Relaxed structures: R-3m KBiS2(10-14) on R3m GeTe(11-20)

3 cells of KBiS2(10-14) on 4 of GeTe(11-20), with [20-2-1] along [1-10-1]; the film is strained by +0.5% and −4.3% in the plane and +0.8% along its normal. The learned potential PET-MAD placed the film on the substrate, for up to three pairs of terminations. DFT then relaxed up to 6 Å on each side of the interface, with the rest of the substrate held and the rest of the film rigid, and the same atoms of each slab alone.

The interface (21 Bi, 44 Ge, 21 K, 42 S and 44 Te atoms), relaxed in r2SCAN+rVV10:
172
Lattice="8.639 0 0 0.562 12.0039 0 0 0 56" pbc="T T F"
Te 4.105 2.761 6.834
Te 8.424 2.761 6.834
Te 4.386 8.762 6.834
Te 8.705 8.762 6.834
Ge 4.02 0.068 7.104
Ge 8.339 0.068 7.104
Ge 4.301 6.07 7.104
Ge 8.62 6.07 7.104
Ge 2.08 2.937 8.715
Ge 6.399 2.937 8.715
Ge 2.361 8.939 8.715
Ge 6.68 8.939 8.715
Te 2.084 5.783 8.908
Te 6.403 5.783 8.908
Te 2.365 11.785 8.908
Te 6.684 11.785 8.908
Te 4.142 2.795 11.101
Te 8.461 2.795 11.101
Te 4.423 8.796 11.101
Te 8.742 8.796 11.101
Ge 4.233 0.078 11.18
Ge 8.552 0.078 11.18
Ge 4.514 6.08 11.18
Ge 8.833 6.08 11.18
Ge 2.281 2.988 13.165
Ge 6.601 2.988 13.165
Te 2.133 5.795 13.165
Te 6.453 5.795 13.165
Ge 2.562 8.99 13.165
Ge 6.882 8.99 13.165
Te 2.414 11.797 13.165
Te 6.734 11.797 13.165
Te 4.152 2.794 15.253
Te 8.472 2.794 15.253
Ge 4.582 5.989 15.253
Ge 8.901 5.989 15.253
Te 4.433 8.796 15.253
Te 8.753 8.796 15.253
Ge 4.863 11.991 15.253
Ge 9.182 11.991 15.253
Ge 2.281 2.988 17.341
Ge 6.601 2.988 17.341
Te 2.133 5.795 17.341
Te 6.453 5.795 17.341
Ge 2.562 8.99 17.341
Ge 6.882 8.99 17.341
Te 2.414 11.797 17.341
Te 6.734 11.797 17.341
Te 4.152 2.794 19.43
Te 8.472 2.794 19.43
Ge 4.582 5.989 19.43
Ge 8.901 5.989 19.43
Te 4.433 8.796 19.43
Te 8.753 8.796 19.43
Ge 4.863 11.991 19.43
Ge 9.182 11.991 19.43
Ge 2.281 2.988 21.518
Ge 6.601 2.988 21.518
Te 2.133 5.795 21.518
Te 6.453 5.795 21.518
Ge 2.562 8.99 21.518
Ge 6.882 8.99 21.518
Te 2.414 11.797 21.518
Te 6.734 11.797 21.518
Ge 8.57 0.046 23.538
Ge 4.515 6.061 23.516
Ge 8.82 6.061 23.484
Ge 4.258 0.039 23.602
Te 4.118 2.797 23.599
Te 8.467 2.781 23.619
Te 4.399 8.789 23.591
Te 8.735 8.784 23.598
Te 2.133 5.784 25.749
Ge 6.739 8.972 25.731
Te 6.661 11.797 25.697
Ge 6.556 2.856 25.809
Te 6.394 5.773 25.785
Ge 2.391 8.984 25.839
Te 2.421 11.795 25.833
Ge 2.103 2.925 25.872
Ge 8.685 6.128 27.522
Ge 4.103 0.022 27.579
Ge 4.306 6.088 27.634
Te 8.682 8.8 27.639
Te 8.479 2.826 27.743
Te 4.381 8.762 27.738
Te 4.128 2.715 27.769
Ge 0.073 0.1 28.059
S 1.298 0.086 30.057
K 7.786 5.997 30.75
K 8.005 10.011 30.777
Bi 3.384 2.145 30.865
S 1.511 4.148 30.883
S 1.691 8.064 30.928
Bi 3.715 9.858 30.866
K 7.672 2.023 30.955
Bi 3.362 6.005 31.014
S 5.227 0.009 31.055
S 5.392 3.951 31.138
S 5.618 8.01 31.151
S 3.623 10.07 33.581
S 3.237 2.019 33.651
S 3.459 6.047 33.68
K 1.358 11.984 33.818
Bi 5.708 12.002 33.789
Bi 5.35 3.972 33.88
Bi 5.576 8.016 33.868
K 1.012 4.009 33.952
S 7.362 5.938 34.012
K 1.185 7.979 33.959
S 7.584 9.946 34.033
S 7.212 1.944 34.064
S 5.059 0.004 36.755
S 5.246 4.005 36.755
S 5.433 8.006 36.755
K 2.801 1.956 36.915
Bi 7.119 1.959 36.915
K 2.988 5.957 36.915
Bi 7.307 5.96 36.915
K 3.175 9.959 36.915
Bi 7.494 9.962 36.915
S 0.54 3.911 37.076
S 0.728 7.912 37.076
S 0.915 11.913 37.076
S 7.056 2.004 39.768
S 7.243 6.006 39.768
S 7.43 10.007 39.768
Bi 0.477 3.96 39.928
K 4.798 3.957 39.928
Bi 0.664 7.961 39.928
K 4.985 7.958 39.928
Bi 0.852 11.963 39.928
K 5.172 11.959 39.928
S 2.35 1.91 40.088
S 2.537 5.911 40.088
S 2.724 9.913 40.088
S 0.226 0.004 42.78
S 0.414 4.005 42.78
S 0.601 8.006 42.78
Bi 2.287 1.959 42.94
K 6.607 1.956 42.94
Bi 2.474 5.96 42.94
K 6.795 5.957 42.94
Bi 2.662 9.962 42.94
K 6.982 9.959 42.94
S 4.347 3.911 43.101
S 4.534 7.912 43.101
S 4.721 11.913 43.101
S 2.208 1.983 45.838
S 2.395 5.984 45.838
S 2.582 9.986 45.838
K 8.615 3.943 45.944
K 8.802 7.945 45.944
K 8.99 11.946 45.944
Bi 4.195 3.927 46.069
Bi 4.382 7.928 46.069
Bi 4.569 11.929 46.069
S 6.165 1.886 46.225
S 6.352 5.888 46.225
S 6.539 9.889 46.225
S 4.189 3.931 48.748
S 4.377 7.933 48.748
S 4.564 11.934 48.748
Bi 6.216 1.918 48.843
Bi 6.403 5.919 48.843
Bi 6.591 9.921 48.843
S 8.13 3.835 49.016
S 8.318 7.837 49.016
S 8.505 11.838 49.016
K 1.776 1.896 49.148
K 1.964 5.898 49.148
K 2.151 9.899 49.148

The strained slab of R-3m KBiS2(10-14) alone (21 Bi, 21 K and 42 S atoms), relaxed in r2SCAN+rVV10:
84
Lattice="8.639 0 0 0.562 12.0039 0 0 0 32" pbc="T T F"
K 7.641 2.032 6.821
K 7.826 6.032 6.794
K 8.014 10.035 6.799
S 1.295 0.093 6.937
S 1.482 4.095 6.939
S 1.67 8.097 6.937
Bi 3.214 2.009 7.13
Bi 3.401 6.01 7.13
Bi 3.588 10.011 7.13
S 5.414 3.996 7.21
S 5.602 7.996 7.21
S 5.788 11.998 7.21
S 3.26 2.039 9.744
S 3.448 6.042 9.745
S 3.635 10.042 9.745
Bi 5.235 0 9.898
Bi 5.423 4.003 9.897
Bi 5.612 8.003 9.897
K 1.006 3.988 10.008
K 1.192 7.987 10.005
K 1.38 11.988 10.006
S 7.222 1.943 10.108
S 7.409 5.943 10.107
S 7.597 9.946 10.107
S 5.076 0.013 12.846
S 5.264 4.014 12.846
S 5.451 8.016 12.846
K 2.818 1.966 13.007
Bi 7.137 1.969 13.006
K 3.006 5.967 13.007
Bi 7.324 5.97 13.006
K 3.193 9.968 13.007
Bi 7.512 9.971 13.006
S 0.558 3.92 13.167
S 0.745 7.921 13.167
S 0.933 11.923 13.167
S 7.073 2.014 15.859
S 7.261 6.015 15.859
S 7.448 10.016 15.859
Bi 0.495 3.969 16.019
K 4.816 3.966 16.019
Bi 0.682 7.971 16.019
K 5.003 7.967 16.019
Bi 0.87 11.972 16.019
K 5.19 11.969 16.019
S 2.368 1.919 16.18
S 2.555 5.921 16.18
S 2.742 9.922 16.18
S 0.244 0.013 18.871
S 0.431 4.014 18.871
S 0.619 8.016 18.871
Bi 2.305 1.969 19.031
K 6.625 1.966 19.032
Bi 2.492 5.97 19.031
K 6.812 5.967 19.032
Bi 2.679 9.971 19.031
K 7 9.968 19.032
S 4.365 3.92 19.192
S 4.552 7.921 19.192
S 4.739 11.923 19.192
S 2.225 1.992 21.93
S 2.413 5.994 21.93
S 2.6 9.995 21.93
K 8.633 3.953 22.035
K 8.82 7.954 22.035
K 9.008 11.956 22.035
Bi 4.213 3.936 22.16
Bi 4.4 7.937 22.16
Bi 4.587 11.939 22.16
S 6.183 1.896 22.316
S 6.37 5.897 22.316
S 6.557 9.898 22.316
S 4.207 3.941 24.839
S 4.394 7.942 24.839
S 4.582 11.943 24.839
Bi 6.234 1.927 24.934
Bi 6.421 5.929 24.934
Bi 6.608 9.93 24.934
S 8.148 3.845 25.107
S 8.335 7.846 25.107
S 8.523 11.847 25.107
K 1.794 1.906 25.239
K 1.981 5.907 25.239
K 2.169 9.908 25.239
